Relaxed structures from a DFT study of one Mn atom on free-standing monolayer 1T-SnS2 with one S vacancy in the upper face

They can include metastable forms and reference structures, such as a clean host or a free molecule. Learned potentials proposed many of the starting structures, and made any amorphous part.

A slab (MnS31Sn16, net moment 1 μB), relaxed in r2SCAN+rVV10:
48
Lattice="14.6204 0 0 -7.3102 12.6617 0 0 0 17" pbc="T T F"
S -5.372 11.679 6.618
S 3.864 2.252 6.686
S 5.206 11.547 6.698
S 0.051 2.198 6.769
S 7.414 2.148 6.932
S -1.851 5.297 6.932
S 1.831 5.323 6.9
S -0.032 8.444 6.907
S -1.84 11.627 6.864
S 1.794 11.642 6.942
S 9.168 5.277 7.006
S 5.545 5.353 6.962
S 3.67 8.444 7.015
S 7.313 8.385 6.98
S -3.694 8.454 6.96
S 11.103 2.047 7.139
Sn 7.23 10.786 7.807
Sn 1.995 1.242 7.883
Sn 5.536 1.089 8.296
Sn -0.002 4.225 8.34
Sn 3.678 4.287 8.337
Sn -3.647 10.586 8.328
Sn 7.342 4.229 8.434
Sn -1.817 7.393 8.401
Sn 1.807 7.402 8.407
Sn -0.012 10.563 8.362
Sn 3.6 10.594 8.415
Sn 9.163 1.062 8.473
Sn 11.014 4.198 8.483
Sn 5.466 7.395 8.499
Sn 9.154 7.374 8.477
Sn 12.91 0.985 8.718
S 3.441 0.087 9.63
S 1.851 3.063 9.69
S 7.218 0.027 9.843
S 5.457 3.154 9.808
S 0.012 6.331 9.846
S -1.831 9.553 9.823
S 9.127 3.175 9.935
S -3.628 6.33 9.896
S 3.633 6.275 9.892
S 7.309 6.35 9.937
S 1.771 9.507 9.855
S -1.744 3.338 9.971
S 3.482 12.566 10.003
S -5.166 9.392 10.1
S 5.172 9.353 10.152
Mn 7.313 10.096 10.382

A slab (MnS31Sn16, net moment 3 μB), relaxed in r2SCAN+rVV10:
48
Lattice="14.6204 0 0 -7.3102 12.6617 0 0 0 17" pbc="T T F"
S -5.521 11.469 6.618
S -0.114 2.37 6.697
S 7.26 8.18 6.683
S 5.399 11.507 6.765
S 9.124 5.157 6.929
S -1.909 5.278 6.94
S -3.712 8.432 6.861
S 3.584 8.404 6.897
S -0.052 8.457 6.904
S 1.764 11.606 6.928
S 3.672 2.125 6.979
S 7.291 2.074 7.003
S 5.414 5.174 6.959
S 1.799 5.251 7.014
S -1.891 11.624 6.957
S 11.056 2.013 7.136
Sn 1.552 0.998 7.812
Sn 7.2 10.303 7.88
Sn 5.404 7.323 8.334
Sn 9.103 7.313 8.294
Sn -3.714 10.517 8.325
Sn 3.618 10.541 8.336
Sn -0.099 4.238 8.413
Sn 7.286 4.179 8.431
Sn -1.876 7.381 8.361
Sn 1.771 7.387 8.405
Sn -0.034 10.528 8.397
Sn 5.469 1.036 8.475
Sn 9.149 1.014 8.479
Sn 3.606 4.22 8.497
Sn 10.939 4.186 8.471
Sn 12.879 0.979 8.716
S 8.923 9.628 9.628
S 5.55 9.517 9.687
S 7.274 6.348 9.805
S 10.863 6.387 9.841
S -1.911 9.461 9.82
S 1.801 9.476 9.842
S 5.433 3.147 9.934
S 9.091 3.159 9.932
S -0.07 6.365 9.854
S 3.66 6.368 9.89
S -0.018 12.628 9.892
S -1.864 3.354 10.001
S 3.513 12.491 9.968
S -3.436 12.425 10.099
S 1.762 3.499 10.152
Mn 2.204 1.278 10.382

A slab (MnS31Sn16, net moment 1 μB), relaxed in r2SCAN+rVV10:
48
Lattice="14.6204 0 0 -7.3102 12.6617 0 0 0 17" pbc="T T F"
S 0.119 2.225 6.868
S 3.815 2.208 6.901
S 5.363 11.405 6.921
Mn 12.789 1.004 7.039
S 10.809 2.204 6.98
S -5.48 11.647 6.973
S 7.324 2.12 7.073
S -1.842 5.282 7.07
S 1.817 5.297 7.064
S 5.505 5.323 7.072
S 9.126 5.312 7.094
S -3.675 8.444 7.072
S -0.026 8.438 7.079
S 3.623 8.412 7.105
S 7.31 8.425 7.106
S -1.842 11.612 7.062
S 1.817 11.6 7.094
Sn 1.997 1.16 8.15
Sn 5.522 1.064 8.508
Sn 9.158 1.062 8.537
Sn -0.024 4.229 8.509
Sn 7.316 4.238 8.542
Sn 10.962 4.202 8.532
Sn 3.672 4.264 8.493
Sn -1.843 7.402 8.544
Sn 7.256 10.525 8.512
Sn -3.678 10.558 8.51
Sn -0.019 10.553 8.55
Sn 1.806 7.39 8.552
Sn 5.462 7.391 8.58
Sn 9.13 7.392 8.573
Sn 3.622 10.539 8.568
Sn 13.21 0.779 9.764
S 3.542 0.07 9.877
S 1.795 3.04 9.864
S 7.283 0.021 10.007
S 5.456 3.165 9.972
S 9.133 3.168 10.004
S -0.006 6.324 9.997
S 3.63 6.29 10.022
S 7.295 6.332 10.034
S 10.967 6.325 10.004
S -5.444 9.515 10.019
S -1.863 9.522 10.002
S 1.794 9.487 10.022
S -1.812 3.296 10.097
S 5.389 9.46 10.062
S 3.526 12.605 10.132

A slab (MnS31Sn16, net moment 1 μB), relaxed in r2SCAN+rVV10:
48
Lattice="14.6204 0 0 -7.3102 12.6617 0 0 0 17" pbc="T T F"
Mn 12.844 1.032 6.845
S 10.843 2.187 7.005
S 0.143 2.264 6.952
S 5.425 11.416 6.953
S 3.736 2.113 7.14
S 5.528 5.256 7.147
S 7.353 8.379 7.141
S -5.446 11.592 7.14
S 7.322 2.087 7.164
S -1.782 5.276 7.167
S 1.867 5.296 7.16
S 9.169 5.286 7.163
S -3.635 8.444 7.194
S 0.018 8.437 7.179
S 3.662 8.406 7.16
S -1.815 11.596 7.194
S 1.855 11.576 7.167
Sn 1.904 1.106 8.517
Sn 7.31 10.47 8.518
Sn 9.204 1.041 8.588
Sn 0.036 4.237 8.613
Sn 3.699 4.228 8.617
Sn 7.353 4.202 8.612
Sn 11.016 4.179 8.587
Sn 1.852 7.378 8.636
Sn 5.504 7.354 8.617
Sn 3.664 10.521 8.614
Sn 5.533 1.045 8.652
Sn -1.802 7.39 8.655
Sn 9.176 7.356 8.652
Sn -3.637 10.547 8.66
Sn 0.015 10.536 8.656
Sn 13.281 0.779 9.477
S 3.661 0.002 10.095
S 7.375 0.004 10.098
S 9.199 3.136 10.059
S 1.844 3.206 10.078
S 5.525 3.162 10.092
S -3.621 6.282 10.097
S 0.033 6.323 10.1
S 3.701 6.31 10.095
S 7.34 6.305 10.092
S -5.476 9.498 10.095
S -1.821 9.498 10.129
S 1.856 9.48 10.101
S 5.46 9.47 10.079
S -1.751 3.195 10.155
S 3.672 12.589 10.155

A slab (MnS31Sn16, net moment 1 μB), relaxed in r2SCAN+rVV10:
48
Lattice="14.6204 0 0 -7.3102 12.6617 0 0 0 17" pbc="T T F"
S -0.002 2.226 6.797
S -2.014 5.383 6.842
S 2.01 5.383 6.842
S 7.308 8.238 6.833
S -0.002 8.511 6.909
S -5.502 11.581 6.919
S 5.498 11.581 6.919
S -3.692 8.466 6.952
S 3.688 8.466 6.952
S -1.835 11.639 6.997
S 1.831 11.639 6.997
S 3.6 2.053 7.131
S 7.308 2.092 7.067
S 11.016 2.054 7.13
S 5.447 5.177 7.064
S 9.169 5.177 7.064
Sn -0.002 4.499 7.886
Sn 7.308 10.315 8.121
Sn 5.456 7.321 8.437
Sn 9.16 7.321 8.437
Sn -1.833 7.441 8.39
Sn 1.829 7.441 8.39
Sn -3.642 10.534 8.443
Sn 3.637 10.534 8.443
Sn -0.002 10.562 8.425
Sn 1.872 0.895 8.529
Sn 12.744 0.895 8.528
Sn 5.486 1.044 8.542
Sn 9.13 1.044 8.542
Sn 7.308 4.186 8.544
Sn 3.603 4.184 8.596
Sn 11.013 4.184 8.596
Mn -0.002 2.435 9.324
S -0.002 6.348 9.735
S 5.584 9.54 9.816
S 9.033 9.54 9.817
S -3.648 6.397 9.922
S 3.644 6.397 9.922
S 7.308 6.361 9.923
S -1.827 9.486 9.896
S 1.824 9.486 9.896
S 5.482 3.147 10.017
S 9.134 3.147 10.017
S -3.609 12.557 10
S -0.002 12.623 9.967
S 3.606 12.557 9.999
S -1.887 3.36 10.203
S 1.882 3.361 10.203

A slab (MnS31Sn16, net moment 3 μB), relaxed in r2SCAN+rVV10:
48
Lattice="14.6204 0 0 -7.3102 12.6617 0 0 0 17" pbc="T T F"
S 5.533 11.482 6.474
S 10.778 2.246 6.594
S 7.325 8.225 6.583
S 3.644 8.393 6.7
S -5.474 11.631 6.734
S 1.838 11.654 6.73
S 7.159 2.122 6.788
S -0.038 2.233 6.751
S 5.417 5.2 6.797
S -1.826 5.296 6.82
S 1.836 5.292 6.824
S 9.11 5.269 6.774
S -3.651 8.465 6.803
S 0.004 8.481 6.786
S -1.843 11.64 6.83
S 3.471 2.04 6.996
Mn 12.655 1.04 7.426
Sn 7.325 10.353 7.783
Sn 3.73 10.556 8.046
Sn 9.092 1.133 8.104
Sn 10.947 4.203 8.198
Sn 5.462 7.337 8.174
Sn 1.829 7.413 8.243
Sn 9.158 7.35 8.224
Sn 0.01 4.233 8.272
Sn 3.6 4.199 8.342
Sn 7.27 4.214 8.255
Sn -1.825 7.411 8.273
Sn -3.676 10.586 8.28
Sn 0.006 10.576 8.252
Sn 5.391 1.055 8.351
Sn 1.54 1.034 8.478
S 11.298 0.107 9.375
S 5.6 9.597 9.501
S 9.008 9.538 9.59
S 1.93 9.584 9.633
S 7.403 0.028 9.688
S 9.143 3.144 9.675
S 10.942 6.311 9.711
S 0.016 6.394 9.718
S 3.683 6.404 9.72
S 7.291 6.35 9.678
S -1.827 9.514 9.728
S 5.478 3.185 9.786
S -1.814 3.297 9.834
S -3.649 12.597 9.834
S 1.787 3.321 9.873
Sn 13.507 0.931 10.526

A slab (MnS31Sn16, net moment 1 μB), relaxed in r2SCAN+rVV10:
48
Lattice="14.6204 0 0 -7.3102 12.6617 0 0 0 17" pbc="T T F"
S 0.14 2.142 6.472
S 3.857 2.219 6.582
S 10.759 2.217 6.592
S -1.858 5.255 6.73
S 1.87 5.322 6.7
S -5.496 11.598 6.737
S 7.307 2.15 6.773
S 5.522 5.383 6.797
S 9.058 5.414 6.789
S -0.028 8.43 6.787
S 3.65 8.439 6.827
S -3.686 8.451 6.833
S -1.841 11.603 6.804
S 1.817 11.607 6.821
S 5.364 11.588 6.755
S 7.286 8.648 6.999
Mn 12.744 1.195 7.42
Sn 2.014 1.155 7.78
Sn 0.04 4.167 8.045
Sn 10.881 4.233 8.104
Sn 5.53 1.068 8.223
Sn 9.149 1.092 8.196
Sn 3.694 4.276 8.174
Sn 1.81 7.384 8.244
Sn 7.302 4.271 8.255
Sn -1.84 7.381 8.253
Sn 5.48 7.456 8.344
Sn -0.015 10.549 8.274
Sn 3.655 10.548 8.276
Sn -3.69 10.564 8.283
Sn 9.099 7.477 8.354
Sn 7.192 10.823 8.482
S 12.872 2.835 9.372
S 1.805 3.026 9.5
S 3.559 0.105 9.59
S -0.018 6.21 9.634
S 7.321 0.042 9.711
S 5.462 3.185 9.677
S 9.164 3.183 9.675
S 10.994 6.248 9.689
S 3.611 6.282 9.721
S -1.837 9.5 9.73
S 1.786 9.463 9.72
S 7.297 6.337 9.788
S -5.417 9.535 9.837
S 3.551 12.597 9.837
S 5.333 9.465 9.876
Sn 13.26 0.512 10.528

A slab (MnS31Sn16, net moment 5 μB), relaxed in r2SCAN+rVV10:
48
Lattice="14.6204 0 0 -7.3102 12.6617 0 0 0 17" pbc="T T F"
S 10.768 2.224 6.542
S 0.039 2.138 6.576
S -5.444 11.584 6.622
S 5.478 11.559 6.576
S 7.211 2.139 6.719
S -1.845 5.258 6.721
S 1.843 5.293 6.724
S 9.064 5.347 6.719
S -0.01 8.447 6.741
S 3.647 8.419 6.724
S 1.834 11.63 6.721
S 3.621 2.103 6.755
S 5.454 5.292 6.753
S -3.663 8.44 6.763
S 7.299 8.473 6.755
S -1.831 11.614 6.763
Mn 12.66 1.132 7.509
Sn 1.731 1.029 8.098
Sn 9.103 1.115 8.08
Sn 0.019 4.17 8.115
Sn 10.896 4.221 8.08
Sn 3.708 10.56 8.115
Sn 7.284 10.648 8.097
Sn 5.44 1.061 8.226
Sn 3.635 4.217 8.215
Sn 7.273 4.242 8.199
Sn -1.831 7.381 8.212
Sn 1.818 7.392 8.204
Sn 5.475 7.405 8.214
Sn 9.111 7.42 8.225
Sn -3.674 10.562 8.208
Sn 0.002 10.556 8.212
S 11.106 0.031 9.531
S 12.836 3.029 9.531
S 7.354 0.032 9.638
S 9.147 3.16 9.612
S -0.009 6.29 9.63
S 10.959 6.277 9.638
S 1.859 9.525 9.63
S 3.582 0.008 9.665
S 1.789 3.132 9.656
S 5.465 3.175 9.685
S 3.642 6.338 9.678
S 7.293 6.341 9.685
S -1.836 9.501 9.674
S 5.493 9.546 9.655
S 9.094 9.556 9.665
Sn 13.455 0.674 10.458

A slab (MnS31Sn16, net moment 1 μB), relaxed in r2SCAN+rVV10:
48
Lattice="14.6204 0 0 -7.3102 12.6617 0 0 0 17" pbc="T T F"
S 0.062 2.191 6.684
S 5.71 5.455 6.92
S 3.713 2.209 7.019
S 10.815 2.268 6.997
S 1.899 5.352 7.021
S 5.502 11.469 6.997
S 7.329 2.175 7.102
S 0.004 8.493 7.138
S 3.679 8.497 7.104
S -1.821 11.656 7.136
S 1.827 11.654 7.129
S 9.256 5.364 7.164
S -3.598 8.519 7.212
S 7.404 8.569 7.163
S -1.726 5.275 7.283
S -5.473 11.758 7.274
Sn 12.845 1.134 7.715
Sn 3.888 4.405 8.164
Sn 7.39 4.297 8.543
Sn 5.548 7.489 8.544
Sn 5.477 1.125 8.557
Sn 9.115 1.104 8.59
Sn 1.844 7.418 8.56
Sn 9.206 7.473 8.648
Sn 0.006 10.603 8.605
Sn 3.645 10.579 8.591
Sn 1.799 1.282 8.688
Sn 0.148 4.153 8.705
Sn 11.018 4.303 8.691
Sn -1.764 7.429 8.683
Sn 7.367 10.627 8.689
Sn -3.627 10.655 8.679
S 5.416 3.312 9.909
S 3.709 6.273 9.912
S 7.296 0.084 10.043
S 7.327 6.388 10.027
S 1.851 9.515 10.045
S 3.758 0.116 10.106
S 9.137 3.223 10.059
S -3.632 6.41 10.143
S 0.111 6.439 10.114
S -5.443 9.55 10.141
S 5.493 9.54 10.059
S -1.787 9.569 10.108
S 3.499 12.62 10.133
Mn 12.78 1.094 10.316
S -1.891 3.35 10.31
S -7.218 12.59 10.305

A slab (MnS31Sn16, net moment 1 μB), relaxed in r2SCAN+rVV10:
48
Lattice="14.6204 0 0 -7.3102 12.6617 0 0 0 17" pbc="T T F"
S 0.112 2.175 6.62
S 3.879 2.223 6.686
S 5.293 11.401 6.701
S -5.392 11.609 6.78
S 1.836 5.259 6.865
S 5.567 5.351 6.931
S -3.652 8.416 6.937
S -0.015 8.415 6.908
S 3.667 8.396 6.944
S -1.79 11.59 6.902
S 7.404 2.129 6.962
S 10.913 2.147 6.976
S -1.838 5.241 6.961
S 9.152 5.307 7.007
S 1.836 11.621 7.015
S 7.323 8.601 7.148
Sn 12.947 0.876 7.802
Sn 2.07 1.112 7.885
Sn 5.55 1.045 8.339
Sn 0.031 4.215 8.329
Sn 3.711 4.253 8.292
Sn -3.656 10.552 8.347
Sn 7.332 4.246 8.435
Sn -1.819 7.397 8.404
Sn 1.829 7.375 8.365
Sn 0.001 10.53 8.407
Sn 3.663 10.485 8.418
Sn 9.135 1.039 8.499
Sn 10.961 4.245 8.477
Sn 5.499 7.407 8.475
Sn 9.141 7.443 8.489
Sn 7.305 10.693 8.735
S 1.791 2.941 9.63
S 3.578 0.078 9.694
S 5.457 3.153 9.808
S 3.63 6.238 9.843
S 0.045 6.303 9.825
S -1.822 9.511 9.848
S 7.251 0.011 9.893
S 9.153 3.156 9.935
S 7.311 6.318 9.938
S -3.642 6.355 9.899
S 1.806 9.447 9.857
S 5.308 9.393 10.008
S -5.29 9.483 9.98
S -1.76 3.491 10.098
S 3.38 12.468 10.151
Mn 12.415 1.28 10.38

A slab (MnS31Sn16, net moment 3 μB), relaxed in r2SCAN+rVV10:
48
Lattice="14.6204 0 0 -7.3102 12.6617 0 0 0 17" pbc="T T F"
S 0.112 2.168 6.622
S 3.876 2.217 6.691
S 5.287 11.393 6.699
S -5.388 11.605 6.773
S 1.834 5.251 6.866
S 5.562 5.343 6.936
S -3.655 8.407 6.934
S -0.019 8.409 6.907
S 3.664 8.39 6.944
S -1.791 11.584 6.903
S 7.402 2.123 6.967
S 10.911 2.139 6.98
S -1.842 5.232 6.962
S 9.148 5.298 7.01
S 1.832 11.615 7.017
S 7.318 8.589 7.144
Sn 12.948 0.866 7.806
Sn 2.067 1.104 7.889
Sn 5.546 1.039 8.343
Sn 0.028 4.207 8.33
Sn 3.705 4.246 8.3
Sn -3.658 10.545 8.342
Sn 7.328 4.24 8.44
Sn -1.822 7.389 8.401
Sn 1.825 7.367 8.364
Sn -0.003 10.522 8.408
Sn 3.659 10.478 8.416
Sn 9.132 1.033 8.502
Sn 10.958 4.238 8.48
Sn 5.494 7.4 8.477
Sn 9.137 7.436 8.486
Sn 7.302 10.683 8.725
S 1.79 2.935 9.634
S 3.574 0.067 9.695
S 5.455 3.146 9.813
S 3.626 6.234 9.846
S 0.042 6.297 9.824
S -1.827 9.503 9.847
S 7.247 0.005 9.896
S 9.15 3.15 9.94
S 7.308 6.313 9.94
S -3.647 6.352 9.898
S 1.803 9.439 9.856
S 5.305 9.389 10.006
S -5.295 9.479 9.975
S -1.764 3.489 10.101
S 3.373 12.461 10.153
Mn 12.397 1.281 10.378

A slab (MnS31Sn16, net moment 1 μB), relaxed in r2SCAN+rVV10:
48
Lattice="14.6204 0 0 -7.3102 12.6617 0 0 0 17" pbc="T T F"
Sn 12.686 1.223 6.1
S 10.833 2.193 7.637
S 7.335 8.387 7.733
S -5.302 11.508 7.718
S -0.223 2.039 7.848
S 7.234 2.083 7.813
S 1.826 5.245 7.816
S 5.447 5.226 7.809
S -1.772 5.27 7.786
S 9.128 5.291 7.774
S -3.606 8.406 7.8
S 0.05 8.437 7.785
S 3.676 8.472 7.767
S -1.778 11.605 7.824
S 1.873 11.594 7.765
S 5.514 11.879 7.839
S 3.485 1.987 8.042
Sn 7.482 10.485 9.121
Sn 9.106 1.024 9.228
Mn 12.663 1.158 9.188
Sn 7.29 4.212 9.247
Sn 10.983 4.261 9.221
Sn 1.853 7.38 9.245
Sn 5.496 7.383 9.225
Sn 5.457 1.028 9.348
Sn 0.005 4.244 9.315
Sn 3.625 4.173 9.34
Sn -1.795 7.389 9.257
Sn 9.173 7.363 9.251
Sn -3.597 10.53 9.268
Sn 0.021 10.537 9.268
Sn 3.657 10.562 9.264
Sn 1.748 0.859 9.693
S 11.114 0.089 10.581
S 12.78 3.015 10.602
S 9.167 3.145 10.644
S 5.508 9.557 10.647
S 7.326 6.333 10.699
S 10.983 6.296 10.726
S 0.004 6.352 10.736
S 3.69 6.368 10.712
S -5.427 9.443 10.736
S -1.791 9.464 10.734
S 1.87 9.502 10.724
S 0.077 12.651 10.745
S 5.511 3.165 10.778
S 1.772 3.334 10.858
S -3.454 12.512 10.9

A slab (MnS31Sn16, net moment 1 μB), relaxed in r2SCAN+rVV10:
48
Lattice="14.6204 0 0 -7.3102 12.6617 0 0 0 17" pbc="T T F"
Sn 12.683 1.083 5.996
S 0.046 1.961 7.233
S 10.739 2.315 7.264
S 5.512 11.528 7.392
S -1.886 5.444 7.482
S 8.917 5.494 7.519
S 1.827 11.64 7.525
S 7.226 2.178 7.648
S 0.015 8.498 7.625
S 3.666 8.391 7.69
S -3.722 8.546 7.713
S -5.508 11.704 7.723
S -1.865 11.722 7.715
S 5.393 5.306 7.794
S 1.762 5.224 7.89
S 7.276 8.601 7.911
S 3.556 2.138 7.964
Mn 14.435 0.108 8.553
Sn 10.832 4.418 8.624
Sn 9.205 1.13 8.907
Sn 3.683 10.588 8.956
Sn 7.291 4.269 9.14
Sn -1.822 7.455 9.077
Sn -0.001 10.611 9.074
Sn 5.531 1.116 9.242
Sn 1.781 7.415 9.183
Sn 9.138 7.441 9.206
Sn -3.694 10.641 9.189
Sn -0.154 4.159 9.334
Sn 5.453 7.396 9.259
Sn 3.621 4.271 9.377
Sn 7.344 10.438 9.639
Sn 1.954 1.18 9.655
S 12.953 0.972 10.203
S 11.125 0.082 10.42
S 9.372 3.247 10.354
S 7.476 0.07 10.539
S 11 6.236 10.466
S 1.869 9.635 10.511
S -0.067 6.531 10.649
S -1.821 9.564 10.56
S 5.612 3.212 10.718
S 7.345 6.34 10.668
S 3.635 6.421 10.738
S 5.306 9.509 10.734
S -5.364 9.43 10.845
S -3.521 12.638 10.829
S 1.982 3.259 11.004

A slab (MnS31Sn16, net moment 1 μB), relaxed in r2SCAN+rVV10:
48
Lattice="14.6204 0 0 -7.3102 12.6617 0 0 0 17" pbc="T T F"
S -0.118 2.174 6.617
S 10.734 2.225 6.68
S -5.296 11.401 6.699
S 5.379 11.61 6.765
S -1.841 5.259 6.861
S 9.049 5.35 6.929
S -3.671 8.398 6.941
S 0.011 8.416 6.904
S 3.646 8.413 6.928
S 1.782 11.59 6.896
S 3.698 2.144 6.98
S 7.209 2.129 6.96
S 1.833 5.239 6.958
S 5.463 5.304 7.004
S -1.841 11.622 7.013
S 7.294 8.596 7.136
Sn 1.66 0.871 7.812
Sn 12.544 1.111 7.875
Sn 9.066 1.046 8.333
Sn -0.037 4.215 8.327
Sn 10.907 4.253 8.292
Sn 3.65 10.552 8.336
Sn 7.284 4.247 8.432
Sn -1.834 7.374 8.361
Sn 1.813 7.396 8.397
Sn -3.667 10.485 8.415
Sn -0.006 10.529 8.404
Sn 5.481 1.039 8.497
Sn 3.654 4.245 8.475
Sn 5.475 7.443 8.479
Sn 9.117 7.408 8.47
Sn 7.31 10.69 8.716
S 12.821 2.939 9.625
S 11.042 0.076 9.685
S 9.158 3.152 9.804
S 10.985 6.24 9.84
S -0.05 6.304 9.821
S 1.819 9.511 9.842
S 7.368 0.012 9.889
S 5.464 3.158 9.934
S 7.304 6.32 9.932
S 3.639 6.359 9.893
S -1.811 9.445 9.854
S -5.316 9.396 10.002
S 5.288 9.486 9.968
S 1.756 3.498 10.099
S -3.375 12.467 10.153
Mn 2.227 1.294 10.383

A slab (MnS31Sn16, net moment 3 μB), relaxed in r2SCAN+rVV10:
48
Lattice="14.6204 0 0 -7.3102 12.6617 0 0 0 17" pbc="T T F"
S -0.115 2.167 6.619
S 10.738 2.218 6.682
S -5.291 11.397 6.694
S 5.383 11.604 6.764
S -1.839 5.251 6.859
S 9.054 5.342 6.928
S -3.668 8.39 6.935
S 0.015 8.409 6.899
S 3.65 8.406 6.925
S 1.786 11.584 6.893
S 3.699 2.136 6.98
S 7.213 2.123 6.958
S 1.837 5.231 6.956
S 5.468 5.296 7.002
S -1.837 11.616 7.009
S 7.298 8.588 7.132
Sn 1.662 0.863 7.812
Sn 12.547 1.105 7.878
Sn 9.07 1.039 8.332
Sn -0.034 4.208 8.326
Sn 10.91 4.247 8.293
Sn 3.654 10.545 8.333
Sn 7.288 4.241 8.432
Sn -1.83 7.367 8.355
Sn 1.817 7.389 8.393
Sn -3.662 10.477 8.408
Sn -0.002 10.522 8.399
Sn 5.484 1.033 8.495
Sn 3.657 4.238 8.474
Sn 5.478 7.436 8.476
Sn 9.121 7.4 8.468
Sn 7.313 10.682 8.711
S 12.824 2.936 9.627
S 11.043 0.068 9.685
S 9.161 3.146 9.804
S 10.989 6.235 9.838
S -0.047 6.298 9.818
S -1.807 9.438 9.848
S 1.823 9.504 9.838
S 7.371 0.005 9.886
S 5.466 3.151 9.933
S 7.307 6.315 9.93
S 3.642 6.352 9.89
S -5.311 9.391 9.996
S 5.292 9.479 9.964
S 1.759 3.49 10.096
S -3.372 12.458 10.148
Mn 2.233 1.286 10.381

A slab (MnS31Sn16, net moment 1 μB), relaxed in r2SCAN+rVV10:
48
Lattice="14.6204 0 0 -7.3102 12.6617 0 0 0 17" pbc="T T F"
S -0.155 2.308 6.755
S -5.399 11.388 6.757
S 3.843 2.229 6.916
S -1.864 5.311 7.149
S -3.65 8.408 7.149
S 7.341 2.107 7.244
S 1.836 5.301 7.191
S 5.487 5.318 7.242
S 9.111 5.27 7.204
S 0.02 8.464 7.211
S -1.81 11.617 7.194
S 5.436 11.59 7.236
S 11.034 2.062 7.32
S 3.667 8.461 7.291
S 7.294 8.536 7.317
S 1.842 11.621 7.292
Sn 1.795 1.047 7.46
Sn 5.47 1.04 8.634
Sn -0.042 4.229 8.555
Sn 3.627 4.231 8.631
Sn -1.827 7.396 8.642
Sn -3.678 10.526 8.558
Sn 7.299 4.224 8.68
Sn 10.957 4.224 8.661
Sn 1.825 7.411 8.711
Sn 9.128 7.391 8.66
Sn 0.012 10.551 8.713
Sn 12.925 1.02 8.79
Sn 9.167 1.057 8.76
Sn 5.49 7.423 8.758
Sn 3.683 10.577 8.765
Sn 7.337 10.695 8.785
Mn 1.161 0.682 9.944
S 1.694 3.017 9.983
S -3.862 12.636 9.984
S 5.38 3.116 10.09
S -1.807 3.297 10.13
S -0.01 6.312 10.092
S 10.954 6.335 10.106
S -5.369 9.463 10.129
S -1.858 9.512 10.093
S 7.245 0.018 10.167
S 10.978 0.009 10.245
S 9.112 3.191 10.167
S 3.629 6.279 10.165
S 7.31 6.311 10.167
S 1.825 9.503 10.195
S 5.488 9.516 10.243

A slab (MnS31Sn16, net moment 1 μB), relaxed in r2SCAN+rVV10:
48
Lattice="14.6204 0 0 -7.3102 12.6617 0 0 0 17" pbc="T T F"
S 0.116 2.313 6.918
S 7.307 8.255 6.905
S 5.443 11.444 6.87
Mn 12.836 1.083 7.029
S 10.808 2.198 6.979
S -5.516 11.581 6.98
S 3.671 2.117 7.108
S 7.274 2.1 7.096
S 5.455 5.23 7.073
S -1.825 5.287 7.094
S 1.839 5.317 7.105
S 9.137 5.259 7.074
S 3.632 8.439 7.066
S -3.667 8.45 7.065
S -0.008 8.465 7.081
S -1.839 11.621 7.076
S 1.817 11.614 7.073
Sn 7.303 10.352 8.158
Sn 1.823 1.114 8.514
Sn 9.155 1.066 8.533
Sn 7.3 4.206 8.543
Sn 10.971 4.198 8.535
Sn 5.456 7.348 8.494
Sn 9.151 7.346 8.512
Sn -3.671 10.566 8.515
Sn -0.021 10.555 8.547
Sn 3.636 10.565 8.512
Sn 5.475 1.058 8.576
Sn 3.642 4.234 8.58
Sn -0.004 4.255 8.566
Sn -1.837 7.401 8.552
Sn 1.815 7.401 8.553
Sn 13.244 0.832 9.746
S 5.575 9.583 9.869
S 9.021 9.557 9.881
S 7.319 0 10.007
S 5.477 3.177 10.035
S 9.136 3.166 10.004
S 10.935 6.34 10.009
S -0.007 6.362 10.023
S 3.679 6.37 10.023
S 7.3 6.351 9.974
S -1.866 9.513 10.006
S 1.832 9.503 10
S -3.652 12.619 10.023
S -1.842 3.299 10.13
S 1.815 3.266 10.063
S 3.557 12.583 10.098

A slab (MnS31Sn16, net moment 1 μB), relaxed in r2SCAN+rVV10:
48
Lattice="14.6204 0 0 -7.3102 12.6617 0 0 0 17" pbc="T T F"
S -0.01 2.039 6.683
S 7.298 8.178 6.921
S -2.009 5.35 6.997
S 1.986 5.35 6.998
S -5.508 11.53 7.02
S 5.483 11.528 7.02
S -3.672 8.415 7.103
S -0.012 8.44 7.13
S 3.649 8.415 7.104
S -1.838 11.599 7.138
S 1.814 11.599 7.138
S 7.299 2.044 7.213
S 5.448 5.153 7.165
S 9.149 5.152 7.164
S 3.556 2.047 7.278
S 11.043 2.046 7.279
Sn -0.012 4.158 7.715
Sn 7.298 10.28 8.165
Sn 5.456 7.301 8.545
Sn 9.141 7.3 8.543
Sn 7.299 4.14 8.649
Sn -1.851 7.404 8.591
Sn 1.828 7.404 8.591
Sn -3.689 10.543 8.559
Sn -0.012 10.543 8.606
Sn 3.665 10.543 8.56
Sn 1.646 0.987 8.695
Sn 5.436 1.001 8.681
Sn 9.162 1.001 8.683
Sn 12.953 0.985 8.697
Sn 3.648 4.156 8.691
Sn 10.95 4.156 8.691
S 5.59 9.502 9.911
S 9.007 9.501 9.911
S 7.299 6.31 10.028
S -1.877 9.489 10.045
S 1.853 9.489 10.045
S 5.486 3.127 10.142
S 9.111 3.128 10.142
S 3.652 6.324 10.06
S 10.945 6.324 10.059
S -0.012 6.508 10.134
S -3.673 12.536 10.11
S 3.648 12.535 10.111
S -0.012 12.612 10.109
S 1.965 3.146 10.308
S 12.631 3.147 10.307
Mn -0.012 4.234 10.316
